Relaxed structures: P63/mmc Hf(10-10) on P63/mmc Zr(10-10)

1 cell of Hf(10-10) on 1 of Zr(10-10), with [1-210] along [1-210]; the film is strained by +2.4% and +1.7% in the plane and −0.9% along its normal. The learned potential PET-MAD placed the film on the substrate, for up to three pairs of terminations. DFT then relaxed up to 6 Å on each side of the interface, with the rest of the substrate held and the rest of the film rigid, and the same atoms of each slab alone.

The interface (Hf10Zr10), relaxed in r2SCAN+rVV10:
20
Lattice="3.2363 0 0 0 5.1401 0 0 0 40.32" pbc="T T F"
Zr 3.22 3.857 7.409
Zr 1.605 1.286 8.294
Zr 1.611 3.86 10.095
Zr 3.229 1.29 11.004
Zr 0 3.855 12.861
Zr 1.618 1.285 13.795
Zr 1.615 3.855 15.667
Zr 3.233 1.286 16.596
Zr 0.003 3.856 18.479
Zr 1.62 1.286 19.396
Hf 1.622 3.855 21.26
Hf 0.003 1.284 22.132
Hf 0.004 3.855 23.971
Hf 1.622 1.285 24.846
Hf 1.623 3.853 26.705
Hf 0.005 1.283 27.585
Hf 3.235 3.854 29.438
Hf 1.617 1.289 30.322
Hf 1.612 3.855 32.11
Hf 3.228 1.29 32.933

The slab of P63/mmc Zr(10-10) alone (Zr10), relaxed in r2SCAN+rVV10:
10
Lattice="3.2363 0 0 0 5.1401 0 0 0 25.6" pbc="T T F"
Zr 3.22 3.857 6.878
Zr 1.605 1.286 7.763
Zr 1.611 3.86 9.563
Zr 3.229 1.29 10.473
Zr 0 3.855 12.33
Zr 1.618 1.285 13.264
Zr 1.623 3.855 15.103
Zr 0.007 1.284 16.076
Zr 0.011 3.853 17.882
Zr 1.628 1.283 18.803

The strained slab of P63/mmc Hf(10-10) alone (Hf10), relaxed in r2SCAN+rVV10:
10
Lattice="3.2363 0 0 0 5.1401 0 0 0 25.6" pbc="T T F"
Hf 1.63 3.852 7.018
Hf 0.01 1.281 7.842
Hf 0.011 3.851 9.628
Hf 1.628 1.281 10.498
Hf 1.631 3.849 12.359
Hf 0.013 1.279 13.24
Hf 0.006 3.85 15.092
Hf 1.624 1.285 15.976
Hf 1.62 3.852 17.764
Hf 3.235 1.286 18.588
